Relaxed structures from a DFT study of Y on Al's site in Al7BN8 (Cm)

They can include metastable forms and reference structures, such as a clean host or a free molecule. Learned potentials proposed many of the starting structures, and made any amorphous part.

A periodic cell (Al104B15N120Y, charge +1, atomic moments summing to 0.8 μB), relaxed in r2SCAN:
240
Lattice="9.7746 -9.1373 5.2844 -9.7746 -9.1373 -5.2844 4.8652 -9.1373 -10.5552" pbc="T T T"
Al 0.053 -22.869 -13.14
Al 0.062 -19.819 -13.129
N -1.859 -19.718 -13.069
Al -4.885 -16.754 -13.114
Al 0.164 -16.793 -13.044
N -1.765 -17.07 -12.68
N 0.813 -21.345 -12.29
N 0.872 -15.259 -12.257
N -4.228 -15.245 -12.262
B -2.43 -18.379 -12.184
N 0.682 -18.337 -12.238
Al -2.394 -15.317 -12.179
N 2.973 -21.33 -10.679
N 2.98 -15.24 -10.665
N -1.952 -12.12 -10.696
N -1.914 -18.334 -10.586
Al -0.022 -12.188 -10.586
N 3.102 -12.191 -10.552
N 3.09 -24.353 -10.55
Al 0.119 -21.336 -10.534
Al -0.007 -18.308 -10.528
N 3.135 -18.288 -10.524
Al -4.91 -15.237 -10.546
N -1.751 -15.212 -10.484
Al 0.132 -15.231 -10.52
Al 2.478 -13.677 -9.651
N 0.584 -10.697 -9.655
Al 2.469 -10.7 -9.659
N 5.337 -25.905 -9.623
Al 2.481 -22.874 -9.64
N 5.504 -22.825 -9.646
N 0.612 -19.799 -9.624
Al 2.486 -19.781 -9.647
N 5.482 -19.833 -9.632
N 0.6 -16.791 -9.635
Al 2.485 -16.797 -9.645
N -4.278 -16.733 -9.635
Al -2.398 -16.733 -9.609
N 5.487 -16.733 -9.634
N -4.293 -13.728 -9.638
Al -2.424 -13.722 -9.63
N 0.587 -13.67 -9.644
N 5.48 -13.734 -9.64
N 5.48 -10.64 -9.641
N 8.108 -23.464 -8.21
Al 4.992 -22.859 -7.858
Al 0.069 -19.821 -7.852
Al 4.915 -19.751 -7.872
Al 4.938 -16.753 -7.862
Al 9.834 -16.75 -7.859
Al 0.063 -16.746 -7.854
Al -4.83 -13.697 -7.851
Al 0.058 -13.713 -7.862
Al 4.94 -13.697 -7.865
Al -4.839 -10.67 -7.854
Al 0.066 -10.653 -7.866
Al 4.941 -10.681 -7.863
N 3.065 -22.964 -7.799
Al 9.83 -19.838 -7.843
N 3.024 -19.678 -7.802
N 3.024 -16.884 -7.805
N -1.855 -16.629 -7.783
N 7.918 -16.618 -7.807
N -1.86 -13.817 -7.803
N 7.91 -13.847 -7.801
N 3.023 -13.58 -7.814
N -6.748 -10.806 -7.833
N 3.02 -10.784 -7.817
N -1.849 -10.531 -7.786
N 2.998 -7.488 -7.778
N 7.872 -19.913 -7.73
N 10.358 -21.403 -7.036
N 0.66 -21.33 -6.993
Al 2.494 -21.329 -6.987
N 5.724 -21.262 -6.978
N 0.809 -18.281 -7.016
B 2.437 -18.277 -6.999
N 5.529 -18.263 -6.995
N 10.562 -18.296 -7.015
Al 7.363 -18.199 -6.958
N -4.073 -15.231 -7.019
B -2.445 -15.235 -6.991
N 0.646 -15.227 -7.006
Al 2.485 -15.23 -7.003
N 5.7 -15.228 -7.024
B 7.332 -15.219 -7.005
N 10.413 -15.242 -6.995
B -7.327 -12.196 -7.01
N -4.24 -12.18 -6.996
Al -2.4 -12.179 -6.977
N 0.81 -12.182 -7.026
B 2.442 -12.177 -7.014
N 5.531 -12.19 -7.002
Al 7.37 -12.214 -6.974
N 5.694 -9.161 -6.997
N -4.056 -9.132 -7.033
B -2.435 -9.13 -7.003
N 0.642 -9.145 -6.992
Al 2.479 -9.149 -6.977
B 7.185 -20.904 -6.766
N 2.967 -18.282 -5.414
N 12.719 -18.291 -5.41
N -1.917 -15.229 -5.405
N 7.867 -15.232 -5.404
N -6.795 -12.215 -5.411
N 2.971 -12.172 -5.432
N -1.932 -9.133 -5.392
N 2.971 -6.096 -5.392
N 3.117 -21.327 -5.258
Al 0.112 -18.279 -5.26
Al 4.862 -18.267 -5.279
Al 9.894 -18.271 -5.252
Al 14.62 -18.283 -5.279
Al -0.019 -15.23 -5.29
N 3.128 -15.231 -5.284
Al 5.006 -15.229 -5.271
Al 9.769 -15.237 -5.274
Al -4.898 -12.191 -5.277
N -1.754 -12.185 -5.261
Al 0.118 -12.182 -5.27
Al 4.87 -12.188 -5.29
N 8.017 -12.199 -5.251
N -6.578 -9.259 -5.337
Al -4.732 -9.181 -5.282
Al -0.023 -9.139 -5.278
N 3.128 -9.141 -5.256
Al 0.123 -6.104 -5.259
Al 4.971 -21.314 -5.216
N 8.011 -18.259 -5.245
Al 5.003 -9.151 -5.243
N 0.6 -19.823 -4.358
Al 2.475 -19.832 -4.376
Al -2.397 -16.787 -4.371
N 5.499 -16.776 -4.374
Al 7.378 -16.765 -4.359
N 0.599 -16.727 -4.375
Al 2.478 -16.722 -4.402
N 10.39 -16.732 -4.354
Al 12.279 -16.724 -4.366
N -4.276 -13.687 -4.363
Al -2.396 -13.676 -4.372
N 0.604 -13.731 -4.382
Al 2.481 -13.725 -4.43
N 5.507 -13.682 -4.384
Al 7.383 -13.688 -4.369
Al -7.277 -10.667 -4.386
Al -2.383 -10.705 -4.359
N 5.484 -10.702 -4.351
N 0.605 -10.637 -4.365
Al 2.487 -10.632 -4.374
Al 2.487 -7.656 -4.363
Al -2.417 -7.585 -4.364
N 0.609 -7.648 -4.36
N 0.596 -4.551 -4.36
Al 2.477 -4.544 -4.364
N 5.486 -19.762 -4.348
Al 7.362 -19.707 -4.308
N 10.38 -13.741 -4.348
N -4.256 -10.704 -4.347
Al 7.362 -10.746 -4.32
N -4.373 -7.578 -4.343
Y -7.098 -7.467 -4.231
Al -4.777 -4.697 -2.669
Al 0.065 -16.77 -2.595
Al 9.854 -16.766 -2.579
Al 4.952 -16.745 -2.603
N 3.034 -16.638 -2.578
N 3.047 -13.781 -2.624
Al 0.072 -13.696 -2.602
Al 4.966 -13.707 -2.617
Al 9.842 -13.698 -2.574
Al 0.083 -10.684 -2.585
Al 4.948 -10.651 -2.577
Al 0.072 -7.615 -2.585
Al 4.952 -7.632 -2.572
Al 0.076 -4.589 -2.575
N -1.854 -16.889 -2.527
N 7.936 -16.882 -2.522
N -1.843 -13.588 -2.532
N 7.931 -13.581 -2.521
N -1.828 -10.809 -2.523
N 7.925 -10.8 -2.499
N 3.033 -10.528 -2.526
N 3.036 -7.749 -2.519
N -1.851 -7.518 -2.526
N -1.833 -4.714 -2.522
N 3.03 -4.456 -2.525
N 0.814 -15.229 -1.77
B 2.472 -15.2 -1.844
N 5.575 -15.23 -1.776
N 0.652 -18.278 -1.722
Al 2.495 -18.294 -1.734
Al -2.391 -15.234 -1.721
Al 7.408 -15.232 -1.719
N 10.592 -15.227 -1.729
B 12.219 -15.24 -1.702
B -2.424 -12.204 -1.725
N 0.671 -12.195 -1.72
Al 2.511 -12.177 -1.725
N 5.711 -12.184 -1.746
B 7.347 -12.183 -1.714
Al -2.349 -9.177 -1.694
N 0.823 -9.147 -1.739
B 2.452 -9.143 -1.725
N 5.54 -9.144 -1.71
Al 7.38 -9.146 -1.691
B -2.403 -6.111 -1.697
N 0.657 -6.106 -1.717
Al 2.497 -6.102 -1.704
Al -2.413 -3.079 -1.721
N 0.819 -3.053 -1.739
N 3.061 -15.049 -0.433
Al 4.962 -15.165 -0.065
N 7.881 -12.174 -0.124
N 2.977 -9.145 -0.109
N 8.017 -15.251 0.019
Al 0.081 -15.221 -0.009
Al 0 -12.19 -0.01
N 3.157 -12.159 0.02
Al 5.042 -12.178 0.013
Al 9.772 -12.181 0.004
Al 0.142 -9.141 0.02
Al 4.877 -9.139 0.005
N 8.012 -9.144 0.032
Al 0.007 -6.098 0.003
N 3.137 -6.102 0.019
Al 5.013 -6.097 0.025
Al 0.121 -3.052 0.014
Al 2.513 -13.687 0.804
N 5.592 -13.714 0.866
Al 7.44 -13.733 0.902
Al 2.486 -10.692 0.917
N 5.483 -10.634 0.934
Al 7.376 -10.632 0.92
Al 2.499 -7.585 0.909
N 5.498 -7.644 0.919
Al 2.494 -4.615 0.908
Al 9.834 -10.658 2.705
N 7.909 -10.557 2.763
B 7.334 -9.154 3.563

A periodic cell (Al104B15N120Y, charge +3, atomic moments summing to 0.7 μB), relaxed in r2SCAN:
240
Lattice="9.7746 -9.1373 5.2844 -9.7746 -9.1373 -5.2844 4.8652 -9.1373 -10.5552" pbc="T T T"
Al -5.031 -16.584 -13.189
Al 0.062 -22.886 -13.143
N -1.751 -19.781 -12.994
N -3.029 -17.7 -12.56
N 0.83 -21.372 -12.283
N 0.673 -18.277 -12.266
N -4.332 -15.161 -12.246
N 0.965 -15.117 -12.193
Al -2.556 -15.044 -12.103
B -2.106 -18.711 -12.022
N 2.983 -21.345 -10.678
N -1.972 -12.153 -10.708
N -1.807 -18.414 -10.599
N 2.986 -15.129 -10.636
Al -0.043 -12.18 -10.584
Al 4.858 -27.387 -10.54
N 3.108 -24.358 -10.546
Al 0.133 -21.351 -10.529
Al 0.099 -18.306 -10.517
N 3.127 -18.285 -10.527
Al -4.981 -15.229 -10.518
N -1.77 -15.248 -10.514
Al 0.11 -15.224 -10.505
N 3.097 -12.148 -10.524
Al 2.47 -22.88 -9.651
N -4.279 -16.739 -9.653
N 0.573 -10.694 -9.664
Al 2.447 -10.655 -9.653
N 5.387 -25.882 -9.605
N 5.509 -22.826 -9.629
N 0.638 -19.812 -9.621
Al 2.512 -19.801 -9.626
N 5.466 -19.836 -9.628
Al -2.405 -16.763 -9.624
N 0.61 -16.77 -9.639
Al 2.496 -16.774 -9.647
N 5.46 -16.723 -9.64
N -4.307 -13.739 -9.63
Al -2.44 -13.735 -9.596
N 0.565 -13.661 -9.631
N 5.482 -13.714 -9.631
Al 2.459 -13.595 -9.57
N 5.507 -10.619 -9.609
N 8.126 -23.587 -8.197
Al 4.914 -22.787 -7.878
Al 4.903 -19.737 -7.869
Al 9.824 -16.752 -7.862
Al 4.928 -16.745 -7.859
Al 4.946 -13.691 -7.853
Al -4.853 -10.681 -7.854
Al 0.052 -10.664 -7.878
Al 4.87 -10.71 -7.887
N 3.018 -22.939 -7.808
Al 0.07 -19.821 -7.846
Al 9.808 -19.823 -7.849
N 3.018 -19.675 -7.787
N 3.019 -16.864 -7.814
Al 0.065 -16.751 -7.848
N -1.854 -16.659 -7.813
N 7.904 -16.622 -7.812
N 7.914 -13.871 -7.805
N -1.868 -13.841 -7.802
Al -4.857 -13.706 -7.842
Al 0.043 -13.719 -7.845
N 3.026 -13.555 -7.774
N -6.761 -10.812 -7.81
N 3 -10.755 -7.812
N -1.86 -10.569 -7.827
N 2.902 -7.427 -7.793
N 7.854 -19.921 -7.729
N 10.341 -21.384 -7.035
N 0.639 -21.327 -6.98
Al 2.467 -21.318 -6.975
N 5.706 -21.255 -6.973
N 0.806 -18.282 -7.015
B 2.427 -18.281 -6.985
N 5.516 -18.255 -6.995
N 10.556 -18.293 -7.015
Al 7.346 -18.2 -6.965
N 10.413 -15.252 -6.993
N -4.082 -15.242 -7.023
B -2.459 -15.243 -6.984
N 0.641 -15.231 -7.005
Al 2.481 -15.228 -6.985
N 5.692 -15.221 -7.022
B 7.325 -15.236 -7.006
B -7.333 -12.185 -7.011
N -4.25 -12.193 -7
Al -2.412 -12.197 -6.988
N 0.807 -12.186 -7.023
B 2.424 -12.187 -6.977
N 5.548 -12.158 -6.999
N -4.06 -9.153 -7.045
B -2.428 -9.183 -7.044
N 0.631 -9.151 -7.024
Al 2.453 -9.119 -6.989
N 5.423 -9.007 -7.042
Al 7.385 -12.294 -6.943
B 7.163 -20.896 -6.767
N -1.904 -9.221 -5.512
N 2.954 -18.284 -5.416
N 12.724 -18.266 -5.394
N -1.923 -15.252 -5.421
N 7.851 -15.241 -5.41
N -6.783 -12.217 -5.386
N 2.968 -12.171 -5.422
N 2.919 -6.099 -5.369
Al 0.106 -18.282 -5.254
Al 4.847 -18.268 -5.279
N 7.99 -18.276 -5.256
Al 9.866 -18.272 -5.261
Al -0.019 -15.243 -5.285
N 3.125 -15.236 -5.273
Al 4.998 -15.233 -5.264
Al 9.748 -15.238 -5.282
Al -4.886 -12.203 -5.276
N -1.757 -12.226 -5.279
Al 0.11 -12.208 -5.271
Al 4.866 -12.187 -5.282
N -6.553 -9.262 -5.292
Al -4.702 -9.186 -5.284
Al -0.006 -9.173 -5.311
N 3.075 -9.143 -5.254
Al 0.125 -6.095 -5.262
N 3.094 -21.332 -5.247
Al 4.946 -21.321 -5.208
N 8.024 -12.222 -5.234
Al 4.91 -9.141 -5.179
Al -2.318 -7.681 -4.579
Al 2.465 -19.829 -4.362
N 5.464 -19.771 -4.352
Al -2.408 -16.799 -4.371
N 5.491 -16.782 -4.378
Al 7.366 -16.778 -4.367
N 0.593 -16.736 -4.366
Al 2.474 -16.727 -4.385
N 10.351 -16.734 -4.368
Al 12.221 -16.706 -4.39
N -4.279 -13.703 -4.365
Al -2.397 -13.706 -4.375
N 0.603 -13.744 -4.379
Al 2.481 -13.739 -4.403
N 5.501 -13.678 -4.385
Al 7.375 -13.71 -4.357
Al -7.258 -10.684 -4.388
N -4.229 -10.713 -4.352
Al -2.354 -10.74 -4.385
N 0.584 -10.659 -4.368
N 5.497 -10.681 -4.363
Al 2.458 -10.648 -4.365
N 0.569 -7.664 -4.384
Al 2.434 -7.656 -4.352
N -4.284 -7.579 -4.365
N 0.591 -19.823 -4.347
Al 7.335 -19.723 -4.327
N 10.371 -13.753 -4.346
Al 7.376 -10.794 -4.28
N 0.559 -4.545 -4.338
Al 2.442 -4.538 -4.349
Y -7.011 -7.553 -4.047
N -1.903 -7.901 -2.766
Al -4.796 -4.674 -2.675
Al 0.069 -16.776 -2.584
Al 4.953 -16.755 -2.604
Al 9.831 -16.764 -2.59
N 3.041 -16.66 -2.568
N 3.049 -13.801 -2.603
Al 0.081 -13.723 -2.598
Al 4.953 -13.719 -2.612
Al 9.825 -13.688 -2.575
Al -4.691 -10.703 -2.577
Al 0.092 -10.727 -2.585
Al 4.94 -10.66 -2.571
Al -0.01 -7.677 -2.62
Al -3.801 -7.562 -2.571
Al 4.939 -7.638 -2.568
N -1.858 -16.901 -2.526
N 7.924 -16.888 -2.537
N -1.839 -13.632 -2.534
N 7.919 -13.576 -2.519
N -1.828 -10.939 -2.528
N 7.924 -10.809 -2.485
N 3.024 -10.543 -2.523
N 3.021 -7.762 -2.527
Al 0.089 -4.577 -2.548
N 2.999 -4.462 -2.513
N -1.837 -4.643 -2.437
N 0.822 -15.243 -1.763
B 2.482 -15.242 -1.791
N 5.57 -15.238 -1.775
N 0.66 -18.277 -1.695
Al 2.504 -18.282 -1.698
Al -2.388 -15.255 -1.714
Al 7.399 -15.227 -1.736
N 10.558 -15.216 -1.733
B 12.151 -15.227 -1.726
B -2.394 -12.267 -1.739
N 0.68 -12.221 -1.713
Al 2.518 -12.208 -1.71
N 5.702 -12.189 -1.745
B 7.336 -12.196 -1.705
Al -2.302 -9.367 -1.691
N 0.803 -9.169 -1.749
B 2.435 -9.163 -1.73
Al 7.372 -9.155 -1.689
N 5.53 -9.149 -1.714
N 0.597 -6.151 -1.742
Al 2.457 -6.128 -1.713
Al -2.431 -2.97 -1.69
N 0.817 -3.043 -1.718
B -2.461 -5.616 -1.434
N 3.038 -15.163 -0.356
Al 4.933 -15.187 -0.071
N 7.861 -12.181 -0.102
N 2.957 -9.159 -0.108
Al 0.118 -15.226 -0.012
N 8.029 -15.236 0.004
Al 0.008 -12.204 -0.008
N 3.149 -12.196 0.049
Al 5.034 -12.19 0.017
Al 9.75 -12.175 0.015
Al 0.149 -9.144 0.017
Al 4.861 -9.147 0.003
N 8.006 -9.149 0.028
Al 0.025 -6.074 0.004
N 3.112 -6.112 0.007
Al 4.995 -6.108 0.02
Al 0.123 -3.029 0.029
Al 2.517 -13.766 0.781
N 5.578 -13.731 0.877
Al 7.423 -13.742 0.911
Al 2.472 -10.716 0.917
N 5.47 -10.64 0.934
Al 7.363 -10.628 0.922
N 5.484 -7.652 0.916
Al 2.484 -7.594 0.906
Al 2.499 -4.622 0.907
Al 9.839 -10.643 2.716
N 7.909 -10.52 2.766
B 7.334 -9.129 3.55

A periodic cell (Al41B6N48Y, charge +2), relaxed in r2SCAN:
96
Lattice="9.7657 0 0.0055 4.8829 -9.1373 0.0027 -0.0177 0 -10.5579" pbc="T T T"
N 8.013 -3.104 -10.546
Al 9.89 -3.098 -10.534
Al 9.827 -6.146 -10.422
Al 2.503 -1.662 -9.78
N 10.558 -7.668 -9.69
Al 12.422 -7.635 -9.704
N 8.088 -6.195 -9.682
N 5.515 -4.575 -9.659
Al 7.348 -1.587 -9.661
N 10.404 -1.51 -9.661
N 5.147 -7.7 -9.614
Al 2.51 -4.653 -9.642
N 10.421 -4.59 -9.591
N 5.475 -1.6 -9.629
Al 7.369 -4.477 -9.495
Y 7.24 -8.151 -9.08
N 8.504 -6.588 -8.234
Al 10.174 -7.421 -7.922
Al 4.98 -4.537 -7.876
Al 9.791 -1.563 -7.9
Al 4.949 -1.463 -7.861
Al 4.788 -7.548 -7.81
N 3.098 -4.683 -7.806
Al 9.776 -4.584 -7.842
N 7.897 -1.531 -7.817
N 2.984 -1.355 -7.784
N 12.721 -7.448 -7.741
N 7.866 -4.144 -7.707
Al 12.206 -9.099 -6.968
N 10.344 -9.038 -7.028
N 5.591 -6.095 -7.033
Al 7.41 -5.781 -6.987
Al 2.47 -3.12 -6.986
N 5.665 -2.974 -7.005
N 10.407 -3.031 -6.999
B 7.316 -2.924 -6.978
N 0.862 -0.019 -7.024
N 10.716 -5.966 -6.921
B 12.252 -6.021 -6.919
B 2.288 -0.462 -6.736
N 12.79 -6.079 -5.366
N 7.846 -2.983 -5.375
N 2.939 -0.08 -5.432
Al 9.753 -9.132 -5.294
N 12.86 -9.126 -5.253
Al 4.901 -6.078 -5.287
N 8.015 -6.084 -5.298
N 3.106 -3.063 -5.27
Al 4.981 -3.03 -5.264
Al 9.742 -3.037 -5.28
Al 9.898 -6.073 -5.249
Al 0.066 -0.007 -5.236
Al 7.344 -7.603 -4.474
N 5.486 -7.597 -4.389
N 10.34 -7.632 -4.362
Al 12.235 -7.631 -4.366
N 5.501 -4.581 -4.378
Al 7.371 -4.555 -4.422
Al 2.472 -4.549 -4.369
N 5.461 -1.484 -4.373
N 10.364 -1.543 -4.363
N 10.351 -4.534 -4.336
Al 2.463 -1.629 -4.322
Al 7.341 -1.476 -4.35
Al 4.913 -7.671 -2.611
Al 9.827 -7.611 -2.577
N 7.873 -7.472 -2.6
N 7.876 -4.78 -2.561
Al 4.916 -4.552 -2.61
Al 9.825 -4.616 -2.564
Al 4.932 -1.55 -2.591
Al 9.822 -1.547 -2.585
N 12.779 -7.754 -2.536
N 3.01 -4.474 -2.543
N 3.019 -1.692 -2.541
N 7.909 -1.44 -2.535
B 7.2 -6.128 -2.23
N 5.748 -6.121 -1.806
N 5.698 -0.022 -1.787
B 7.317 -0.05 -1.75
N 10.353 -6.114 -1.654
Al 12.22 -6.114 -1.704
B 2.446 -3.109 -1.746
N 5.532 -3.069 -1.738
Al 7.361 -3.082 -1.707
N 10.57 -3.078 -1.737
N 0.651 -0.018 -1.743
Al 2.487 -0.032 -1.727
N 3.007 -3.156 -0.169
N 7.839 -0.096 -0.193
N 3.243 -0.192 -0.083
Al 9.694 -0.074 -0.057
Al 5.031 -6.115 0.001
N 12.928 -6.087 -0.028
Al 4.898 -3.087 -0.019
Al 5.1 -0.042 -0.015

A periodic cell (Al41B6N48Y, charge -2), relaxed in r2SCAN:
96
Lattice="9.7657 0 0.0055 4.8829 -9.1373 0.0027 -0.0177 0 -10.5579" pbc="T T T"
Al 4.935 -6.098 -10.534
Al 9.721 -6.062 -10.541
N 8.041 -3.08 -10.529
Al 9.907 -3.055 -10.549
Al 2.54 -1.635 -9.735
N 5.579 -1.591 -9.659
N 10.413 -1.494 -9.661
N 5.262 -7.66 -9.62
N 10.304 -7.632 -9.631
Al 12.234 -7.606 -9.639
Al 2.503 -4.617 -9.643
N 5.523 -4.587 -9.646
Al 7.455 -4.641 -9.58
N 10.406 -4.575 -9.646
Al 7.428 -1.582 -9.634
Y 7.465 -7.674 -9.483
N 3.144 -1.755 -8.024
Al 4.994 -4.562 -7.863
Al 9.755 -4.6 -7.894
Al 4.955 -1.548 -7.905
Al 9.918 -1.519 -7.855
Al 4.875 -7.579 -7.82
Al 9.823 -7.577 -7.791
N 12.75 -7.484 -7.773
N 3.066 -4.781 -7.803
N 7.997 -1.521 -7.829
N 7.887 -4.187 -7.701
N 7.981 -7.888 -7.37
Al 7.49 -5.995 -7.104
Al 12.247 -9.129 -6.971
N 5.596 -6.089 -7.02
N 10.627 -6.074 -6.986
B 12.23 -6.099 -7.011
Al 2.512 -3.135 -7.037
N 10.434 -3.073 -7.016
N 5.712 -3.012 -7.008
B 7.369 -2.964 -6.974
N 5.529 -0.022 -6.998
N 5.71 -9.09 -6.935
B 7.246 -8.868 -6.647
N 12.798 -6.106 -5.399
N 7.875 -2.939 -5.444
Al 9.746 -9.136 -5.279
Al 4.926 -6.08 -5.301
Al 9.892 -6.062 -5.256
N 8.017 -6.025 -5.27
N 3.142 -3.053 -5.294
Al 9.768 -3.055 -5.3
Al 5.012 -3.02 -5.279
N 12.87 -9.112 -5.232
Al 0.08 -0.001 -5.215
N 2.943 -0.018 -5.24
N 5.501 -7.581 -4.355
N 10.353 -7.623 -4.358
Al 12.244 -7.615 -4.368
Al 7.374 -7.509 -4.351
Al 2.552 -4.558 -4.402
N 5.518 -4.574 -4.388
Al 7.404 -4.481 -4.448
N 10.463 -4.538 -4.396
Al 2.463 -1.618 -4.363
N 5.498 -1.487 -4.357
N 10.354 -1.559 -4.349
Al 7.38 -1.477 -4.343
N 8.076 -4.254 -2.798
Al 4.915 -7.66 -2.599
Al 9.833 -7.587 -2.568
Al 5.023 -4.574 -2.601
N 3.093 -4.485 -2.564
Al 9.86 -4.52 -2.634
N 3.056 -1.726 -2.574
Al 4.963 -1.551 -2.586
Al 9.822 -1.549 -2.573
N 12.791 -7.714 -2.536
N 7.889 -7.536 -2.52
N 7.913 -1.304 -2.493
N 10.6 -9.13 -1.775
Al 2.508 -0.11 -1.76
N 5.689 -6.164 -1.746
N 10.409 -6.061 -1.733
Al 12.25 -6.079 -1.723
B 2.504 -3.093 -1.743
N 5.575 -3.055 -1.724
Al 7.422 -2.991 -1.709
N 10.654 -3.046 -1.738
N 0.664 -0.021 -1.732
B 7.342 -0.006 -1.747
B 7.232 -6.418 -1.622
N 7.878 -5.991 -0.427
N 3.042 -3.149 -0.202
N 3.269 -0.235 -0.133
N 7.843 -0.012 -0.14
N 12.852 -6.111 0.007
Al 4.941 -3.08 0.001
Al 5.098 -0.074 -0.013
Al 9.729 -0.029 -0.014
